Relaxed structures: Pca21 ZrO2(110) on Fm-3m Cs2PtCl6(110)

2 cells of ZrO2(110) on 1 of Cs2PtCl6(110), with [1-10] along [1-10]; the film is strained by −0.2% and −1.8% in the plane and +1.0% along its normal. The learned potential PET-MAD placed the film on the substrate, for up to three pairs of terminations. DFT then relaxed up to 6 Å on each side of the interface, with the rest of the substrate held and the rest of the film rigid, and the same atoms of each slab alone.

The interface (36 Cl, 12 Cs, 80 O, 6 Pt and 40 Zr atoms), relaxed in r2SCAN+rVV10:
174
Lattice="7.1792 0 0 0 10.153 0 0 0 53.76" pbc="T T F"
Cl 1.934 5.071 6.8
Cl 5.24 5.074 6.795
Cl 3.589 2.735 8.439
Pt 3.588 5.075 8.44
Cl 3.586 7.416 8.436
Cs 0.004 2.634 8.459
Cs 0 7.516 8.463
Cl 1.934 5.073 10.11
Cl 5.246 5.074 10.107
Cl 1.645 -0.001 10.355
Cl 5.535 10.151 10.356
Pt 0.001 0.001 12.023
Cl 0 2.339 12.023
Cs 3.59 2.548 12.035
Cs 3.593 7.604 12.032
Cl 0 7.816 12.026
Cl 1.654 0 13.68
Cl 5.526 0 13.68
Cl 1.936 5.077 13.962
Cl 5.243 5.077 13.962
Cs 0 2.538 15.616
Cl 3.59 2.738 15.616
Pt 3.59 5.077 15.616
Cl 3.59 7.415 15.616
Cs 0 7.615 15.616
Cl 1.936 5.077 17.27
Cl 5.243 5.077 17.27
Cl 1.654 0 17.552
Cl 5.526 0 17.552
Pt 0 0 19.206
Cl 0 2.339 19.206
Cs 3.59 2.538 19.206
Cs 3.59 7.615 19.206
Cl 0 7.814 19.206
Cl 1.654 0 20.859
Cl 5.526 0 20.859
Cl 1.936 5.077 21.141
Cl 5.243 5.077 21.141
Cs 7.176 2.545 22.738
Cl 3.587 2.748 22.821
Pt 3.589 5.091 22.806
Cl 3.589 7.423 22.816
Cs 7.174 7.599 22.783
Cl 1.944 5.108 24.473
Cl 5.235 5.104 24.471
Cl 1.638 10.108 24.636
Cl 5.472 10.12 24.633
Cl 7.167 2.365 26.194
Pt 7.142 0.021 26.251
Cs 3.592 2.612 26.409
Cl 7.155 7.841 26.365
Cs 3.655 7.447 26.972
Cl 1.708 0.118 27.801
Cl 5.4 0.173 27.813
O 3.461 5.851 29.915
O 3.468 0.79 30.041
O 6.362 3.016 30.061
O 6.386 8.099 30.063
O 3.563 3.386 30.153
O 3.588 8.467 30.156
Zr 1.883 4.667 30.44
Zr 1.873 9.72 30.406
Zr 5.257 9.688 30.447
Zr 5.229 4.564 30.482
O 0.012 5.54 30.525
O 0.02 0.449 30.665
O 1.502 2.907 31.415
O 1.521 7.949 31.394
Zr 3.428 2.104 31.792
Zr 3.451 7.216 31.792
Zr 6.864 7.219 31.838
Zr 6.868 2.13 31.876
O 5.096 0.84 32.142
O 5.105 5.912 32.113
O 2.295 0.322 32.229
O 5.163 3.405 32.243
O 2.325 5.4 32.211
O 5.176 8.481 32.24
O 0.049 5.91 33.631
O 0.039 0.845 33.651
O 2.87 2.811 33.693
O 2.881 7.888 33.68
O 0.14 3.372 33.792
O 0.145 8.446 33.784
Zr 5.541 4.669 33.933
Zr 5.536 9.743 33.926
Zr 1.799 4.629 34.075
Zr 1.796 9.713 34.068
O 3.739 0.278 34.569
O 3.738 5.359 34.558
O 5.211 2.819 34.999
O 5.211 7.896 34.999
Zr 7.141 2.119 35.53
Zr 7.141 7.196 35.53
Zr 3.433 2.109 35.661
Zr 3.433 7.186 35.661
O 1.624 0.828 35.784
O 1.624 5.904 35.784
O 6.099 0.263 35.869
O 1.748 3.376 35.9
O 6.099 5.34 35.869
O 1.748 8.452 35.9
O 3.761 0.845 37.342
O 3.761 5.921 37.342
O 6.59 2.803 37.372
O 6.59 7.879 37.372
O 3.886 3.371 37.458
O 3.886 8.448 37.458
Zr 2.074 4.647 37.581
Zr 2.074 9.723 37.581
Zr 5.548 4.655 37.71
Zr 5.548 9.732 37.71
O 0.298 0.281 38.242
O 0.298 5.357 38.242
O 1.765 2.819 38.686
O 1.765 7.896 38.686
Zr 3.696 2.119 39.217
Zr 3.696 7.196 39.217
Zr 7.167 2.109 39.349
Zr 7.167 7.186 39.349
O 5.358 0.828 39.471
O 5.358 5.904 39.471
O 2.654 0.263 39.556
O 5.482 3.376 39.588
O 2.654 5.34 39.556
O 5.482 8.452 39.588
O 0.316 0.845 41.029
O 0.316 5.921 41.029
O 3.145 2.803 41.06
O 0.44 3.371 41.146
O 3.145 7.879 41.06
O 0.44 8.448 41.146
Zr 5.808 4.647 41.269
Zr 5.808 9.723 41.269
Zr 2.102 4.655 41.398
Zr 2.102 9.732 41.398
O 4.031 0.281 41.929
O 4.031 5.357 41.929
O 5.506 2.824 42.374
O 5.506 7.9 42.374
Zr 0.274 2.093 42.846
Zr 0.274 7.169 42.846
Zr 3.699 2.131 42.992
Zr 3.699 7.208 42.992
O 1.923 0.829 43.138
O 1.923 5.905 43.138
O 6.365 0.279 43.24
O 6.365 5.355 43.24
O 2.016 3.373 43.293
O 2.016 8.449 43.293
O 4.063 0.875 44.692
O 6.943 2.871 44.704
O 4.063 5.951 44.692
O 6.943 7.948 44.704
O 4.129 3.38 44.797
O 4.129 8.456 44.797
Zr 2.373 4.679 45.102
Zr 5.799 4.664 45.125
Zr 5.799 9.741 45.125
Zr 2.373 9.756 45.102
O 0.553 0.362 45.514
O 0.553 5.438 45.514
Zr 4.015 2.057 46.446
O 2.04 3.014 46.407
Zr 4.015 7.134 46.446
O 2.04 8.091 46.407
Zr 0.154 2.14 46.49
Zr 0.154 7.217 46.49
O 5.669 0.866 46.739
O 5.669 5.943 46.739
O 2.868 0.505 46.885
O 5.765 3.328 46.934
O 2.868 5.582 46.885
O 5.765 8.405 46.934

The strained slab of Pca21 ZrO2(110) alone (80 O and 40 Zr atoms), relaxed in r2SCAN+rVV10:
120
Lattice="7.1792 0 0 0 10.153 0 0 0 30.24" pbc="T T F"
O 3.455 0.792 6.653
O 6.385 3.056 6.707
O 3.455 5.868 6.654
O 6.385 8.132 6.707
O 3.573 3.401 6.847
O 3.573 8.478 6.847
Zr 5.225 4.593 7.13
Zr 1.888 4.672 7.083
Zr 1.888 9.748 7.082
Zr 5.225 9.67 7.13
O 0.015 0.489 7.188
O 0.015 5.566 7.188
O 1.508 2.908 8.074
O 1.508 7.985 8.074
Zr 3.436 2.124 8.454
Zr 6.87 2.14 8.491
Zr 3.436 7.201 8.454
Zr 6.87 7.217 8.491
O 5.104 0.839 8.781
O 5.104 5.915 8.781
O 2.284 0.332 8.875
O 5.18 3.408 8.892
O 2.284 5.409 8.875
O 5.18 8.485 8.892
O 0.039 0.843 10.292
O 2.877 2.82 10.345
O 0.039 5.92 10.292
O 2.877 7.896 10.345
O 0.14 3.374 10.449
O 0.14 8.45 10.449
Zr 5.538 4.671 10.588
Zr 5.538 9.747 10.588
Zr 1.789 4.635 10.731
Zr 1.789 9.711 10.731
O 3.734 0.288 11.21
O 3.734 5.365 11.21
O 5.207 2.822 11.655
O 5.207 7.899 11.655
Zr 7.137 2.122 12.186
Zr 7.137 7.199 12.186
Zr 3.429 2.112 12.318
Zr 3.429 7.189 12.318
O 1.62 0.831 12.44
O 1.62 5.907 12.44
O 6.095 0.266 12.525
O 6.095 5.343 12.525
O 1.744 3.379 12.556
O 1.744 8.455 12.556
O 3.757 0.848 13.998
O 6.586 2.806 14.029
O 3.757 5.924 13.998
O 6.586 7.882 14.029
O 3.882 3.374 14.114
O 3.882 8.451 14.114
Zr 2.07 4.65 14.237
Zr 2.07 9.726 14.237
Zr 5.543 4.659 14.366
Zr 5.543 9.735 14.366
O 0.293 0.283 14.898
O 0.293 5.36 14.898
O 1.761 2.822 15.342
O 1.761 7.899 15.342
Zr 3.691 2.122 15.873
Zr 3.691 7.199 15.873
Zr 7.163 2.112 16.005
Zr 7.163 7.189 16.005
O 5.353 0.831 16.127
O 5.353 5.907 16.127
O 2.649 0.266 16.213
O 5.477 3.379 16.244
O 2.649 5.343 16.213
O 5.477 8.455 16.244
O 0.311 0.848 17.685
O 3.141 2.806 17.716
O 0.311 5.924 17.685
O 3.141 7.882 17.716
O 0.436 3.374 17.802
O 0.436 8.451 17.802
Zr 5.804 4.65 17.925
Zr 5.804 9.726 17.925
Zr 2.098 4.659 18.054
Zr 2.098 9.735 18.054
O 4.027 0.283 18.586
O 4.027 5.36 18.586
O 5.502 2.827 19.03
O 5.502 7.903 19.03
Zr 0.27 2.096 19.502
Zr 0.27 7.172 19.502
Zr 3.694 2.135 19.648
Zr 3.694 7.211 19.648
O 1.919 0.832 19.794
O 1.919 5.908 19.794
O 6.361 0.282 19.896
O 2.011 3.376 19.949
O 6.361 5.358 19.896
O 2.011 8.452 19.949
O 4.059 0.878 21.348
O 4.059 5.954 21.348
O 6.939 2.874 21.36
O 6.939 7.951 21.36
O 4.125 3.383 21.454
O 4.125 8.459 21.454
Zr 2.369 4.682 21.758
Zr 5.795 4.667 21.781
Zr 5.795 9.744 21.781
Zr 2.369 9.759 21.758
O 0.549 0.365 22.171
O 0.549 5.441 22.171
Zr 0.15 2.143 23.146
Zr 4.011 2.06 23.103
O 2.036 3.017 23.063
Zr 4.011 7.137 23.103
Zr 0.15 7.22 23.146
O 2.036 8.094 23.063
O 5.665 0.869 23.395
O 5.665 5.946 23.395
O 2.864 0.508 23.541
O 2.864 5.584 23.541
O 5.761 3.331 23.59
O 5.761 8.408 23.59

The interface (36 Cl, 12 Cs, 80 O, 6 Pt and 40 Zr atoms), relaxed in r2SCAN+rVV10:
174
Lattice="7.1792 0 0 0 10.153 0 0 0 53.76" pbc="T T F"
Cl 1.934 5.071 6.534
Cl 5.24 5.074 6.529
Cs 0.004 2.634 8.193
Cl 3.589 2.735 8.173
Pt 3.588 5.075 8.173
Cl 3.586 7.416 8.169
Cs 0 7.516 8.197
Cl 1.934 5.073 9.844
Cl 5.246 5.074 9.84
Cl 1.645 -0.001 10.089
Cl 5.535 10.151 10.09
Pt 0.001 0.001 11.757
Cl 0 2.339 11.757
Cs 3.59 2.548 11.769
Cs 3.593 7.604 11.766
Cl 0 7.816 11.76
Cl 1.654 0 13.414
Cl 5.526 0 13.414
Cl 1.936 5.077 13.696
Cl 5.243 5.077 13.696
Cs 0 2.538 15.35
Cl 3.59 2.738 15.35
Pt 3.59 5.077 15.35
Cl 3.59 7.415 15.35
Cs 0 7.615 15.35
Cl 1.936 5.077 17.004
Cl 5.243 5.077 17.004
Cl 1.654 0 17.286
Cl 5.526 0 17.286
Pt 0 0 18.939
Cl 0 2.339 18.939
Cs 3.59 2.538 18.939
Cs 3.59 7.615 18.939
Cl 0 7.814 18.939
Cl 1.654 0 20.593
Cl 5.526 0 20.593
Cl 1.936 5.077 20.875
Cl 5.243 5.077 20.875
Cs 7.178 2.532 22.546
Cl 3.588 2.744 22.521
Pt 3.588 5.081 22.524
Cl 3.589 7.42 22.503
Cs 0.002 7.632 22.539
Cl 1.921 5.088 24.17
Cl 5.239 5.088 24.185
Cl 5.54 0.003 24.435
Cl 1.666 0.022 24.478
Cs 3.522 7.674 26.035
Cs 3.518 2.553 26.087
Pt 7.154 10.15 26.128
Cl 7.123 2.331 26.216
Cl 7.156 7.801 26.179
Cl 5.425 10.106 27.658
Cl 1.657 0.005 27.765
O 3.316 2.398 29.036
O 3.306 7.362 28.999
Zr 5.172 1.874 29.831
O 7.094 3.262 29.905
O 7.085 5.879 29.892
Zr 5.191 6.981 29.85
Zr 1.527 2.023 29.955
Zr 1.516 7.178 29.978
O 7.02 8.348 30.019
O 6.995 0.813 30.133
O 4.435 5.157 30.111
O 4.31 0.109 30.168
O 1.951 0.743 31.504
O 1.947 5.816 31.454
O 4.703 2.653 31.562
O 2.021 3.288 31.576
Zr 0.182 4.54 31.556
O 4.657 7.706 31.568
O 2.007 8.364 31.618
Zr 0.164 9.637 31.668
Zr 3.727 4.571 31.863
Zr 3.685 9.649 31.936
O 5.668 5.231 32.438
O 5.612 0.11 32.517
O 7.08 2.689 32.786
O 7.08 7.74 32.817
Zr 1.819 2.033 33.386
Zr 1.813 7.059 33.403
Zr 5.333 2.003 33.539
Zr 5.325 7.074 33.539
O 3.516 5.811 33.63
O 0.807 0.169 33.717
O 3.491 0.757 33.67
O 3.634 3.288 33.745
O 0.826 5.21 33.702
O 3.618 8.35 33.768
O 5.65 0.746 35.188
O 1.3 2.704 35.219
O 5.65 5.823 35.188
O 1.3 7.781 35.219
O 5.775 3.273 35.304
O 5.775 8.35 35.304
Zr 3.963 4.548 35.427
Zr 3.963 9.625 35.427
Zr 0.258 4.557 35.556
Zr 0.258 9.634 35.556
O 2.187 0.182 36.088
O 2.187 5.259 36.088
O 3.654 2.721 36.533
O 3.654 7.797 36.533
Zr 5.585 2.021 37.063
Zr 5.585 7.098 37.063
Zr 1.877 2.011 37.195
Zr 1.877 7.087 37.195
O 0.067 0.73 37.317
O 0.067 5.806 37.317
O 4.543 0.165 37.403
O 0.191 3.277 37.434
O 4.543 5.242 37.403
O 0.191 8.354 37.434
O 2.205 0.746 38.875
O 5.034 2.704 38.906
O 2.205 5.823 38.875
O 5.034 7.781 38.906
O 2.329 3.273 38.992
O 2.329 8.35 38.992
Zr 0.518 4.548 39.115
Zr 0.518 9.625 39.115
Zr 3.991 4.557 39.244
Zr 3.991 9.634 39.244
O 5.92 0.182 39.776
O 5.92 5.259 39.776
O 0.209 2.721 40.22
O 0.209 7.797 40.22
Zr 2.139 2.021 40.751
Zr 2.139 7.098 40.751
Zr 5.611 2.011 40.882
Zr 5.611 7.087 40.882
O 3.801 0.73 41.005
O 3.801 5.806 41.005
O 1.097 0.165 41.09
O 3.925 3.277 41.121
O 1.097 5.242 41.09
O 3.925 8.354 41.121
O 5.939 0.741 42.555
O 1.585 2.7 42.599
O 5.939 5.817 42.555
O 1.585 7.776 42.599
O 6.064 3.277 42.663
O 6.064 8.353 42.663
Zr 4.238 4.537 42.763
Zr 4.238 9.614 42.763
Zr 0.584 4.537 42.905
Zr 0.584 9.613 42.905
O 2.497 0.149 43.509
O 2.497 5.225 43.509
O 3.923 2.68 43.856
O 3.923 7.757 43.856
Zr 5.863 2.028 44.409
Zr 5.863 7.104 44.409
O 4.902 0.083 44.741
O 0.386 0.754 44.691
Zr 2.224 2.013 44.727
O 4.902 5.159 44.741
O 0.386 5.83 44.691
Zr 2.224 7.089 44.727
O 0.445 3.266 44.823
O 0.445 8.343 44.823
O 5.188 2.594 46.186
O 5.188 7.67 46.186
Zr 0.868 4.612 46.308
Zr 0.868 9.688 46.308
O 2.534 0.723 46.351
O 2.502 3.324 46.391
O 2.534 5.799 46.351
O 2.502 8.4 46.391
Zr 4.423 4.395 46.459
Zr 4.423 9.472 46.459
O 6.292 4.838 47.252
O 6.292 9.914 47.252

The strained slab of Pca21 ZrO2(110) alone (80 O and 40 Zr atoms), relaxed in r2SCAN+rVV10:
120
Lattice="7.1792 0 0 0 10.153 0 0 0 32" pbc="T T F"
O 3.284 2.298 6.899
O 3.284 7.374 6.899
Zr 5.143 1.875 7.687
Zr 5.143 6.952 7.687
O 7.063 0.788 7.774
Zr 1.519 2.071 7.838
O 7.032 3.264 7.809
O 7.063 5.864 7.774
Zr 1.519 7.148 7.838
O 7.032 8.341 7.809
O 4.4 0.062 7.984
O 4.4 5.138 7.984
O 1.942 0.737 9.331
O 1.942 5.814 9.331
O 4.663 2.626 9.415
Zr 0.159 4.555 9.433
O 4.663 7.702 9.415
Zr 0.159 9.632 9.433
O 2.003 3.297 9.455
O 2.003 8.373 9.455
Zr 3.704 4.57 9.746
Zr 3.704 9.647 9.746
O 5.642 0.139 10.315
O 5.642 5.215 10.315
O 7.073 2.678 10.636
O 7.073 7.755 10.636
Zr 1.808 2.006 11.247
Zr 1.808 7.082 11.247
Zr 5.328 2.002 11.388
Zr 5.328 7.078 11.388
O 3.502 0.746 11.495
O 3.502 5.823 11.495
O 0.807 0.158 11.559
O 3.626 3.284 11.602
O 0.807 5.235 11.559
O 3.626 8.36 11.602
O 5.645 0.75 13.035
O 5.645 5.826 13.035
O 1.295 2.708 13.066
O 1.295 7.785 13.066
O 5.77 3.277 13.152
O 5.77 8.353 13.152
Zr 3.959 4.552 13.274
Zr 3.959 9.628 13.274
Zr 0.253 4.561 13.404
Zr 0.253 9.637 13.404
O 2.182 0.186 13.935
O 2.182 5.262 13.935
O 3.65 2.724 14.38
O 3.65 7.801 14.38
Zr 5.58 2.025 14.911
Zr 5.58 7.101 14.911
Zr 1.872 2.014 15.042
Zr 1.872 7.091 15.042
O 4.538 0.169 15.25
O 0.063 0.733 15.164
O 4.538 5.245 15.25
O 0.063 5.81 15.164
O 0.187 3.281 15.281
O 0.187 8.357 15.281
O 2.2 0.75 16.722
O 2.2 5.826 16.722
O 5.029 2.708 16.753
O 2.325 3.277 16.839
O 5.029 7.785 16.753
O 2.325 8.353 16.839
Zr 0.513 4.552 16.962
Zr 0.513 9.628 16.962
Zr 3.986 4.561 17.091
Zr 3.986 9.637 17.091
O 5.916 0.186 17.623
O 5.916 5.262 17.623
O 0.204 2.724 18.067
O 0.204 7.801 18.067
Zr 2.134 2.025 18.598
Zr 2.134 7.101 18.598
Zr 5.606 2.014 18.73
Zr 5.606 7.091 18.73
O 1.092 0.169 18.937
O 3.796 0.733 18.852
O 1.092 5.245 18.937
O 3.796 5.81 18.852
O 3.92 3.281 18.968
O 3.92 8.357 18.968
O 5.934 0.744 20.402
O 1.58 2.704 20.446
O 5.934 5.821 20.402
O 1.58 7.78 20.446
O 6.059 3.281 20.51
O 6.059 8.357 20.51
Zr 4.234 4.541 20.61
Zr 4.234 9.618 20.61
Zr 0.579 4.54 20.752
Zr 0.579 9.617 20.752
O 2.492 0.152 21.356
O 2.492 5.229 21.356
O 3.918 2.684 21.703
O 3.918 7.76 21.703
Zr 5.858 2.031 22.256
Zr 5.858 7.108 22.256
O 0.381 0.757 22.538
O 0.381 5.834 22.538
O 4.897 0.086 22.588
Zr 2.219 2.017 22.574
O 4.897 5.163 22.588
Zr 2.219 7.093 22.574
O 0.44 3.27 22.67
O 0.44 8.346 22.67
O 5.184 2.597 24.034
O 5.184 7.674 24.034
O 2.529 0.726 24.198
O 2.497 3.328 24.238
Zr 0.863 4.616 24.155
O 2.529 5.803 24.198
O 2.497 8.404 24.238
Zr 0.863 9.692 24.155
Zr 4.419 4.399 24.306
Zr 4.419 9.475 24.306
O 6.287 4.842 25.099
O 6.287 9.918 25.099
